Relaxed structures from a DFT study of interstitial H near the interface of SiO2 on Si(001) (model 2)

They can include metastable forms and reference structures, such as a clean host or a free molecule. Learned potentials proposed many of the starting structures, and made any amorphous part.

A periodic cell (H7O84Si167, charge +1), relaxed in r2SCAN:
258
Lattice="12.1738 0 0 0 12.1738 0 0.0833 -0.0539 29.9199" pbc="T T T"
H 12.143 8.204 0.047
Si 9.076 7.013 0.216
H 8.216 11.007 0.275
O 7.908 8.086 0.62
Si 4.081 5.27 0.655
Si 6.636 10.691 0.677
Si 1.008 0.449 0.826
O 8.526 5.703 0.995
O 3.81 6.818 1.04
H 3.496 1.316 1.059
Si 10.02 3.077 1.067
Si 11.185 7.769 1.081
Si 4.885 1.822 1.215
Si 0.009 4.114 1.205
O 2.093 11.448 1.16
Si 11.005 11.688 1.345
O 2.998 9.122 1.904
Si 7.279 8.811 1.977
Si 8.7 4.648 2.239
Si 6.028 0.117 2.296
Si 1.124 2.367 2.304
Si 9.877 1.201 2.447
Si 4.711 3.805 2.379
Si 3.513 7.65 2.416
Si 12.046 6.077 2.464
Si 10.979 9.648 2.473
Si 2.499 10.572 2.483
Si 6.719 4.284 3.546
Si 5.555 7.965 3.527
Si 7.907 0.661 3.636
Si 9.008 9.205 3.631
Si 2.942 3.028 3.695
Si 1.777 6.685 3.715
Si 4.286 11.511 3.697
Si 10.261 5.471 3.822
Si 0.613 10.229 3.841
Si 11.618 1.824 3.861
Si 6.113 6.117 4.929
Si 3.639 1.195 5.019
Si 7.288 2.483 4.993
Si 4.93 9.705 5.034
Si 8.471 11.004 5.03
Si 2.372 4.853 5.069
Si 9.622 7.357 5.051
Si 0.022 12.122 5.129
Si 10.953 3.665 5.159
Si 1.205 8.437 5.18
Si 4.271 5.482 6.332
Si 1.856 0.579 6.441
Si 5.472 1.839 6.368
Si 9.094 3.039 6.429
Si 7.845 6.711 6.42
Si 11.482 7.897 6.443
Si 3.086 9.096 6.418
Si 6.689 10.362 6.421
Si 10.318 11.551 6.413
Si 0.596 4.277 6.495
Si 4.868 3.665 7.737
Si 6.079 0.017 7.751
Si 9.721 1.203 7.773
Si 1.225 2.412 7.793
Si 8.487 4.877 7.775
Si 12.123 6.096 7.827
Si 3.663 7.277 7.764
Si 7.269 8.536 7.785
Si 10.921 9.737 7.791
Si 2.465 10.929 7.783
Si 7.906 0.589 9.123
Si 11.563 1.785 9.136
Si 3.051 3.041 9.131
Si 6.676 4.257 9.14
Si 1.815 6.718 9.133
Si 5.451 7.923 9.146
Si 9.097 9.126 9.139
Si 0.606 10.337 9.125
Si 4.275 11.578 9.132
Si 10.304 5.465 9.167
Si 3.655 1.208 10.506
Si 7.277 2.395 10.479
Si 10.929 3.606 10.481
Si 2.429 4.879 10.47
Si 6.088 6.106 10.49
Si 9.715 7.322 10.502
Si 1.212 8.54 10.518
Si 4.857 9.763 10.503
Si 8.515 10.952 10.504
Si 12.182 12.139 10.523
Si 9.105 2.965 11.829
Si 0.59 4.254 11.802
Si 4.262 5.487 11.828
Si 1.848 0.569 11.887
Si 5.473 1.796 11.879
Si 7.901 6.736 11.864
Si 11.534 7.941 11.866
Si 3.032 9.19 11.877
Si 6.685 10.373 11.854
Si 10.353 11.507 11.883
Si 8.492 4.831 13.105
Si 12.115 6.075 13.144
Si 9.703 1.139 13.222
Si 1.241 2.445 13.15
Si 4.894 3.663 13.186
Si 3.678 7.34 13.152
Si 7.342 8.605 13.231
Si 10.972 9.724 13.334
Si 6.025 12.131 13.274
Si 2.421 10.948 13.361
Si 1.794 6.741 14.392
Si 11.592 1.796 14.46
Si 3.075 3.041 14.511
Si 6.732 4.272 14.538
Si 10.264 5.43 14.477
Si 5.509 7.961 14.521
Si 7.862 0.52 14.608
Si 9.129 9.166 14.715
Si 0.591 10.348 14.777
Si 4.26 11.504 14.761
Si 2.538 4.984 15.703
Si 10.967 3.602 15.785
Si 6.345 6.205 15.828
Si 7.394 2.448 15.858
Si 9.395 7.115 15.885
Si 12.145 0.146 16.026
Si 3.662 1.287 15.972
Si 1.153 8.351 15.986
Si 4.854 9.572 16.125
Si 8.484 10.986 16.165
O 7.86 6.656 16.446
Si 0.606 4.482 16.961
Si 4.217 6.033 17.045
Si 11.482 7.288 17.143
Si 5.563 1.991 17.206
Si 9.347 2.603 17.189
Si 10.097 0.276 17.255
Si 3.207 8.226 17.302
Si 1.791 0.908 17.352
Si 6.747 9.953 17.546
O 12.117 5.852 17.61
O 5.311 3.331 18.096
H 2.16 11.947 18.235
O 6.036 0.848 18.252
Si 1.455 2.995 18.519
O 11.336 8.083 18.546
O 9.134 3.374 18.648
Si 4.262 4.399 18.714
O 3.002 8.538 18.908
O 2.883 3.604 19.048
Si 6.028 11.606 19.017
O 9.898 10.165 19.191
O 8.832 7.844 19.434
Si 7.278 8.388 19.354
Si 10.487 11.657 19.412
O 6.252 7.117 19.493
Si 10.239 8.644 19.566
O 4.533 11.375 19.613
O 0.468 2.912 19.804
O 12.061 11.677 19.86
O 4.87 4.935 20.115
Si 8.9 3.211 20.245
O 7.067 11.696 20.264
O 7.882 1.987 20.51
Si 2.946 8.34 20.516
H 7.05 9.2 20.572
O 9.649 0.079 20.668
Si 5.381 6.368 20.658
O 2.336 0.039 20.8
Si 8.116 0.474 21.029
O 10.305 2.876 20.969
O 8.254 4.514 20.969
O 4.077 7.275 21.008
O 1.447 7.924 20.961
O 10.968 8.658 21
Si 3.664 11.283 20.967
Si 11.887 2.733 21.21
O 3.257 9.749 21.23
Si 0.76 12.098 21.172
Si 12.199 7.904 21.732
O 0.16 1.291 21.787
O 11.729 6.362 21.809
O 6.323 6.015 21.94
O 4.574 11.749 22.215
O 0.116 3.829 22.31
Si 7.359 4.809 22.298
O 0.682 10.952 22.286
H 7.928 0.354 22.478
O 6.598 3.438 22.744
Si 12.032 5.275 22.95
O 0.112 8.618 23.2
Si 12.226 10.201 23.547
O 8.279 5.24 23.572
O 1.202 5.753 23.692
O 10.715 10.767 23.75
Si 4.604 0.029 23.756
O 4.965 1.598 23.764
O 10.857 5.315 24.047
Si 6.142 2.644 24.077
O 3.146 11.909 24.4
Si 9.45 4.813 24.613
O 5.708 11.419 24.631
O 9.567 3.198 24.737
O 7.365 1.823 24.773
O 8.217 10.686 24.8
O 0.952 10.501 24.875
O 3.317 5.189 24.966
O 5.682 6.357 24.973
O 6.349 8.909 24.971
Si 9.75 11.122 24.994
O 5.573 3.738 25.115
Si 1.73 5.354 25.145
O 9.712 0.56 25.234
Si 8.85 1.924 25.413
Si 6.733 10.428 25.356
Si 4.813 5.095 25.492
Si 2.399 10.958 25.459
O 1.076 3.921 25.571
O 3.306 9.663 25.827
Si 6.092 7.62 25.89
O 9.217 5.482 26.077
O 1.358 6.551 26.176
O 10.352 10.183 26.173
O 2.954 2.377 26.677
O 7.421 7.295 26.75
O 0.505 1.523 26.797
Si 1.423 2.883 26.769
O 4.885 7.91 26.929
O 2.209 11.714 26.877
O 8.72 2.236 26.998
O 6.657 10.588 26.999
O 4.753 5.153 27.113
H 3.685 2.755 27.176
Si 3.724 8.973 27.238
Si 8.313 6.06 27.285
O 12.064 8.456 27.398
Si 1.129 7.378 27.543
Si 11.222 9.839 27.467
Si 0.971 0.211 27.654
O 7.335 4.864 27.796
O 12.069 11.18 27.826
O 2.443 8.258 27.906
O 5.525 2.941 28.101
O 1.108 3.69 28.121
Si 5.801 4.543 28.167
O 5.41 0.318 28.279
O 4.36 10.061 28.273
Si 5.743 10.902 28.321
O 9.458 0.212 28.439
Si 8.887 1.744 28.504
O 9.189 6.616 28.538
O 0.908 6.269 28.715
O 10.121 9.79 28.703
Si 5.874 1.674 29.052
O 1.301 0.726 29.16
O 7.481 1.636 29.285
Si 1.3 4.777 29.278
O 9.814 2.735 29.373
Si 9.799 11.188 29.459
O 5.48 5.16 29.617
O 2.875 4.711 29.724

A periodic cell (H7O84Si167, charge +1), relaxed in r2SCAN:
258
Lattice="12.1738 0 0 0 12.1738 0 0.0833 -0.0539 29.9199" pbc="T T T"
H 12.135 8.194 0.049
Si 9.072 6.981 0.2
Si 7.046 10.74 0.487
Si 4.072 5.296 0.629
O 7.865 7.992 0.638
Si 0.933 0.417 0.8
O 8.579 5.63 0.947
O 3.834 6.847 1.002
Si 4.805 1.929 1.136
Si 10.035 3.026 1.081
Si 11.173 7.766 1.079
O 2.064 11.454 1.141
Si 0.006 4.105 1.202
Si 10.918 11.643 1.254
H 3.682 1 1.363
O 2.992 9.123 1.878
H 6.046 1.442 2.009
Si 7.324 8.842 1.955
Si 8.725 4.615 2.223
Si 1.119 2.346 2.28
Si 6.264 12.031 2.312
Si 4.671 3.865 2.393
Si 3.531 7.663 2.389
Si 2.504 10.576 2.45
Si 9.936 1.157 2.469
Si 12.048 6.072 2.453
Si 11.003 9.657 2.462
Si 6.737 4.272 3.524
Si 5.584 7.986 3.49
Si 9.05 9.177 3.627
Si 4.329 11.512 3.635
Si 8.011 0.625 3.703
Si 2.924 3.015 3.688
Si 1.794 6.679 3.688
Si 10.274 5.455 3.818
Si 0.638 10.227 3.83
Si 11.654 1.814 3.875
Si 6.127 6.121 4.9
Si 3.684 1.19 4.988
Si 7.303 2.47 4.987
Si 9.646 7.339 5.05
Si 4.957 9.709 5.008
Si 2.381 4.853 5.058
Si 8.53 10.951 5.067
Si 0.057 12.109 5.13
Si 10.974 3.655 5.155
Si 1.228 8.429 5.161
Si 4.289 5.478 6.312
Si 1.898 0.565 6.422
Si 5.494 1.832 6.363
Si 9.115 3.03 6.422
Si 7.859 6.698 6.405
Si 11.511 7.884 6.434
Si 3.109 9.095 6.396
Si 6.71 10.35 6.418
Si 10.366 11.534 6.431
Si 0.613 4.272 6.492
Si 6.1 0.007 7.746
Si 4.885 3.663 7.725
Si 3.686 7.274 7.746
Si 9.742 1.193 7.767
Si 1.255 2.401 7.775
Si 8.502 4.868 7.766
Si 12.145 6.089 7.824
Si 7.282 8.52 7.778
Si 10.954 9.716 7.797
Si 2.493 10.919 7.774
Si 7.926 0.58 9.117
Si 11.589 1.777 9.122
Si 3.071 3.036 9.122
Si 6.693 4.247 9.132
Si 1.839 6.715 9.123
Si 5.467 7.912 9.14
Si 9.115 9.114 9.13
Si 0.635 10.327 9.123
Si 4.297 11.569 9.127
Si 10.321 5.458 9.158
Si 3.672 1.201 10.498
Si 7.292 2.386 10.471
Si 10.948 3.597 10.469
Si 2.447 4.874 10.46
Si 6.103 6.095 10.484
Si 9.729 7.312 10.496
Si 1.235 8.531 10.515
Si 4.875 9.753 10.498
Si 8.531 10.941 10.495
Si 12.201 12.131 10.514
Si 9.122 2.957 11.818
Si 0.606 4.248 11.792
Si 4.277 5.479 11.823
Si 6.701 10.363 11.848
Si 1.863 0.563 11.88
Si 5.489 1.788 11.873
Si 7.914 6.727 11.859
Si 11.55 7.935 11.857
Si 3.05 9.182 11.875
Si 10.369 11.499 11.874
Si 1.253 2.438 13.143
Si 8.504 4.82 13.098
Si 12.127 6.066 13.134
Si 3.693 7.331 13.148
Si 9.715 1.131 13.214
Si 4.906 3.653 13.181
Si 7.355 8.596 13.227
Si 10.983 9.716 13.327
Si 6.037 12.122 13.268
Si 2.434 10.941 13.355
Si 1.805 6.733 14.383
Si 11.602 1.79 14.453
Si 3.085 3.033 14.504
Si 6.744 4.263 14.532
Si 10.275 5.422 14.469
Si 5.521 7.954 14.518
Si 7.874 0.512 14.602
Si 9.14 9.16 14.71
Si 0.601 10.341 14.77
Si 4.271 11.496 14.755
Si 2.546 4.976 15.695
Si 10.974 3.595 15.78
Si 6.355 6.196 15.822
Si 7.401 2.439 15.854
Si 9.405 7.106 15.877
Si 12.151 0.139 16.02
Si 3.669 1.278 15.965
Si 1.16 8.343 15.976
Si 4.861 9.564 16.122
Si 8.49 10.979 16.162
O 7.871 6.646 16.438
Si 0.614 4.476 16.953
Si 4.224 6.025 17.037
Si 11.49 7.281 17.136
Si 5.567 1.982 17.201
Si 9.353 2.599 17.188
Si 10.102 0.271 17.252
Si 1.797 0.899 17.345
Si 3.21 8.216 17.295
Si 6.75 9.949 17.546
O 12.128 5.847 17.604
O 5.313 3.324 18.086
H 2.164 11.938 18.23
O 6.031 0.84 18.251
Si 1.457 2.986 18.511
O 11.338 8.081 18.535
O 9.134 3.37 18.645
Si 4.264 4.391 18.706
O 2.993 8.523 18.899
O 2.885 3.594 19.041
Si 6.021 11.6 19.02
O 9.887 10.157 19.177
O 8.833 7.831 19.42
Si 7.28 8.38 19.35
Si 10.479 11.646 19.409
O 6.248 7.113 19.492
Si 10.236 8.637 19.554
O 4.524 11.366 19.611
O 0.462 2.9 19.788
O 12.05 11.661 19.863
O 4.871 4.927 20.107
Si 8.897 3.206 20.244
O 7.054 11.691 20.27
O 7.881 1.98 20.502
Si 2.934 8.326 20.508
H 7.062 9.193 20.569
O 9.639 0.068 20.664
Si 5.374 6.361 20.653
O 2.32 0.025 20.794
Si 8.109 0.469 21.03
O 10.303 2.88 20.967
O 8.241 4.503 20.97
O 4.066 7.263 20.999
O 1.436 7.909 20.954
O 10.963 8.659 20.987
Si 3.648 11.271 20.961
Si 11.887 2.732 21.2
O 3.242 9.736 21.219
Si 0.746 12.088 21.175
Si 12.187 7.899 21.726
O 0.153 1.289 21.779
O 11.705 6.36 21.797
O 6.311 6.006 21.937
O 4.55 11.734 22.214
O 0.132 3.834 22.289
Si 7.34 4.795 22.298
O 0.662 10.954 22.299
H 7.924 0.357 22.479
O 6.577 3.426 22.744
Si 12.012 5.271 22.936
O 0.099 8.611 23.192
O 8.252 5.221 23.578
Si 12.216 10.191 23.56
O 1.16 5.777 23.698
Si 4.582 0.02 23.754
O 4.943 1.588 23.751
O 10.71 10.754 23.785
O 10.827 5.281 24.019
Si 6.105 2.643 24.08
O 3.129 11.912 24.412
Si 9.428 4.791 24.609
O 5.697 11.412 24.614
O 7.32 1.841 24.809
O 9.538 3.178 24.755
O 8.2 10.652 24.76
O 6.314 8.891 24.944
O 0.954 10.475 24.879
O 3.25 5.217 25.003
O 5.633 6.353 24.955
Si 9.722 11.103 25.015
O 5.495 3.739 25.095
O 9.659 0.542 25.245
Si 1.662 5.393 25.166
Si 6.718 10.406 25.325
Si 8.813 1.912 25.438
Si 4.757 5.104 25.485
Si 2.381 10.965 25.477
O 1.001 3.96 25.588
Si 6.056 7.611 25.874
O 3.317 9.698 25.863
O 9.206 5.475 26.068
O 1.282 6.603 26.182
O 10.294 10.184 26.218
O 2.898 2.379 26.621
O 7.389 7.274 26.726
O 0.448 1.54 26.799
Si 1.371 2.895 26.755
O 4.859 7.901 26.924
O 2.152 11.73 26.883
O 8.698 2.217 27.026
O 6.659 10.558 26.965
H 3.639 2.78 27.084
O 4.725 5.16 27.108
Si 8.29 6.049 27.266
Si 3.722 8.983 27.264
O 12.014 8.496 27.47
Si 11.13 9.87 27.549
Si 1.084 7.423 27.562
Si 0.906 0.22 27.655
O 7.313 4.843 27.768
O 2.419 8.283 27.913
O 12.004 11.204 27.853
O 5.463 2.93 28.058
O 1.109 3.693 28.125
Si 5.78 4.531 28.14
O 5.444 0.287 28.256
O 4.402 10.038 28.31
Si 5.802 10.862 28.325
O 9.294 0.151 28.488
Si 8.852 1.708 28.532
O 9.163 6.607 28.518
O 0.897 6.282 28.718
O 10.012 9.777 28.751
Si 5.854 1.664 28.984
O 1.278 0.744 29.152
O 7.43 1.752 29.322
Si 1.282 4.789 29.272
O 9.83 2.659 29.396
O 5.475 5.12 29.608
Si 9.422 11.09 29.565
O 2.861 4.723 29.724

A periodic cell (H7O84Si167, charge +1), relaxed in r2SCAN:
258
Lattice="12.1738 0 0 0 12.1738 0 0.0833 -0.0539 29.9199" pbc="T T T"
H 12.123 8.19 0.059
Si 9.085 6.942 0.203
H 7.558 2.41 0.357
Si 7.03 10.697 0.547
Si 4.085 5.228 0.643
O 7.846 7.876 0.699
Si 0.933 0.397 0.814
O 8.654 5.52 0.861
O 3.82 6.77 1.043
H 3.501 1.2 1.065
Si 10.126 3.005 1.123
Si 11.169 7.754 1.093
O 2.046 11.412 1.13
Si 4.872 1.734 1.249
Si 0.066 4.111 1.241
Si 10.915 11.625 1.262
O 2.981 9.087 1.868
Si 7.313 8.803 1.964
Si 6.141 0.017 2.208
Si 8.741 4.589 2.213
Si 1.138 2.319 2.303
Si 4.717 3.757 2.365
Si 3.525 7.634 2.402
Si 2.505 10.548 2.444
Si 9.926 1.13 2.482
Si 12.055 6.076 2.477
Si 10.988 9.642 2.475
Si 6.735 4.268 3.519
Si 5.57 7.982 3.502
Si 7.924 0.654 3.632
Si 9.027 9.177 3.63
Si 4.337 11.481 3.617
Si 2.951 2.99 3.693
Si 1.796 6.673 3.715
Si 10.269 5.453 3.821
Si 0.635 10.213 3.829
Si 11.649 1.805 3.882
Si 6.122 6.116 4.894
Si 3.678 1.151 4.984
Si 7.304 2.473 4.983
Si 4.934 9.7 5.015
Si 8.486 10.984 5.019
Si 2.389 4.831 5.056
Si 9.631 7.339 5.052
Si 0.047 12.095 5.132
Si 10.966 3.648 5.159
Si 1.219 8.425 5.176
Si 4.289 5.467 6.312
Si 1.891 0.553 6.424
Si 5.487 1.822 6.353
Si 9.106 3.025 6.426
Si 7.848 6.691 6.407
Si 11.498 7.877 6.437
Si 3.1 9.087 6.409
Si 6.699 10.35 6.405
Si 10.331 11.532 6.405
Si 0.613 4.261 6.488
Si 6.095 0.003 7.741
Si 4.88 3.649 7.721
Si 3.679 7.263 7.748
Si 9.735 1.185 7.764
Si 1.247 2.39 7.775
Si 8.496 4.863 7.767
Si 12.14 6.08 7.822
Si 7.275 8.521 7.77
Si 10.932 9.719 7.783
Si 2.481 10.912 7.781
Si 7.919 0.574 9.115
Si 11.581 1.769 9.121
Si 3.065 3.029 9.12
Si 6.686 4.239 9.131
Si 1.832 6.705 9.124
Si 5.463 7.909 9.136
Si 9.105 9.11 9.128
Si 0.617 10.323 9.117
Si 4.291 11.565 9.125
Si 10.316 5.451 9.157
Si 3.667 1.196 10.498
Si 7.288 2.38 10.471
Si 10.942 3.59 10.468
Si 2.442 4.866 10.461
Si 6.098 6.091 10.48
Si 9.724 7.307 10.493
Si 1.224 8.526 10.509
Si 4.87 9.749 10.495
Si 8.525 10.936 10.495
Si 12.192 12.125 10.514
Si 9.116 2.951 11.819
Si 0.6 4.242 11.791
Si 4.273 5.475 11.821
Si 6.696 10.359 11.848
Si 1.858 0.557 11.878
Si 5.484 1.784 11.873
Si 7.91 6.721 11.857
Si 11.543 7.929 11.856
Si 3.042 9.179 11.869
Si 10.362 11.494 11.875
Si 1.249 2.433 13.142
Si 8.5 4.816 13.097
Si 12.122 6.061 13.133
Si 3.687 7.329 13.144
Si 9.711 1.126 13.215
Si 4.904 3.65 13.18
Si 7.351 8.591 13.225
Si 10.979 9.712 13.326
Si 6.035 12.119 13.269
Si 2.43 10.936 13.353
Si 1.801 6.73 14.382
Si 11.6 1.786 14.453
Si 3.082 3.03 14.503
Si 6.741 4.259 14.534
Si 10.271 5.419 14.469
Si 5.516 7.951 14.516
Si 7.871 0.511 14.604
Si 9.136 9.156 14.71
Si 0.598 10.337 14.769
Si 4.267 11.492 14.754
Si 2.544 4.974 15.693
Si 10.972 3.592 15.779
Si 6.351 6.194 15.822
Si 7.401 2.438 15.859
Si 9.402 7.103 15.878
Si 12.152 0.135 16.019
Si 3.669 1.275 15.964
Si 1.157 8.339 15.977
Si 4.857 9.561 16.121
Si 8.49 10.976 16.162
O 7.867 6.645 16.44
Si 0.612 4.474 16.95
Si 4.221 6.023 17.037
Si 11.486 7.277 17.137
Si 5.566 1.981 17.203
Si 9.356 2.595 17.191
Si 10.104 0.267 17.251
Si 1.798 0.897 17.344
Si 3.207 8.214 17.295
Si 6.748 9.949 17.546
O 12.125 5.843 17.605
O 5.308 3.322 18.089
H 2.166 11.939 18.233
O 6.032 0.842 18.257
Si 1.457 2.985 18.507
O 11.335 8.074 18.539
O 9.15 3.362 18.654
Si 4.26 4.39 18.707
O 2.992 8.521 18.901
O 2.881 3.595 19.046
Si 6.029 11.6 19.022
O 9.897 10.16 19.182
O 8.83 7.837 19.427
Si 7.276 8.382 19.352
Si 10.491 11.649 19.407
O 6.249 7.112 19.495
Si 10.237 8.638 19.556
O 4.536 11.367 19.625
O 0.457 2.896 19.782
O 12.062 11.667 19.864
O 4.87 4.926 20.108
Si 8.909 3.208 20.252
O 7.069 11.693 20.268
O 7.894 1.983 20.517
Si 2.935 8.326 20.509
H 7.053 9.194 20.571
O 9.654 0.074 20.665
Si 5.373 6.359 20.653
O 2.333 0.03 20.806
Si 8.123 0.468 21.031
O 10.312 2.897 20.991
O 8.244 4.505 20.972
O 4.066 7.262 21.003
O 1.437 7.911 20.961
O 10.962 8.658 20.992
Si 3.656 11.269 20.971
Si 11.9 2.738 21.203
O 3.243 9.735 21.222
Si 0.756 12.094 21.176
Si 12.187 7.903 21.73
O 0.163 1.294 21.784
O 11.71 6.363 21.807
O 6.311 6.004 21.94
O 4.556 11.719 22.233
O 0.166 3.841 22.285
Si 7.341 4.794 22.296
O 0.668 10.959 22.3
H 7.938 0.348 22.481
O 6.576 3.424 22.742
Si 12.025 5.27 22.939
O 0.095 8.618 23.196
O 8.25 5.209 23.584
Si 12.222 10.198 23.561
O 1.155 5.793 23.722
Si 4.585 0.02 23.766
O 4.941 1.59 23.752
O 10.722 10.775 23.794
O 10.83 5.255 24.012
Si 6.098 2.648 24.076
O 3.129 11.931 24.426
Si 9.431 4.789 24.612
O 5.7 11.426 24.642
O 8.205 10.648 24.727
O 7.311 1.847 24.817
O 9.537 3.176 24.793
O 6.308 8.895 24.919
O 0.959 10.478 24.881
O 3.25 5.224 25.016
O 5.633 6.362 24.965
Si 9.722 11.095 25.019
O 5.489 3.744 25.091
Si 1.663 5.411 25.187
O 9.644 0.534 25.285
Si 6.731 10.402 25.316
Si 8.799 1.906 25.443
Si 4.759 5.113 25.488
Si 2.38 10.976 25.484
O 1.01 3.973 25.604
Si 6.06 7.63 25.87
O 3.327 9.717 25.863
O 9.22 5.491 26.063
O 1.301 6.62 26.21
O 10.283 10.166 26.22
O 2.87 2.386 26.734
O 7.402 7.297 26.708
O 0.431 1.551 26.816
Si 1.34 2.915 26.791
O 4.875 7.928 26.933
O 2.134 11.735 26.89
O 8.664 2.208 27.049
O 6.718 10.515 26.957
H 3.604 2.917 27.052
O 4.729 5.148 27.114
Si 8.305 6.079 27.256
Si 3.746 9.024 27.27
O 12.032 8.515 27.492
Si 1.113 7.451 27.59
Si 11.12 9.872 27.559
Si 0.892 0.226 27.668
O 7.328 4.871 27.761
O 11.967 11.228 27.846
O 2.443 8.327 27.926
O 5.54 2.934 28.062
O 1.02 3.729 28.138
Si 5.801 4.548 28.143
O 5.691 0.304 28.247
O 4.442 10.105 28.283
Si 5.898 10.838 28.337
O 9.209 0.136 28.532
Si 8.97 1.712 28.518
O 9.176 6.637 28.506
O 0.947 6.311 28.75
O 9.995 9.775 28.753
Si 5.765 1.686 29.046
O 1.258 0.74 29.165
Si 1.302 4.803 29.289
O 7.495 1.917 29.418
O 9.912 2.644 29.406
O 5.498 5.113 29.616
Si 9.388 11.051 29.612
O 2.893 4.682 29.682
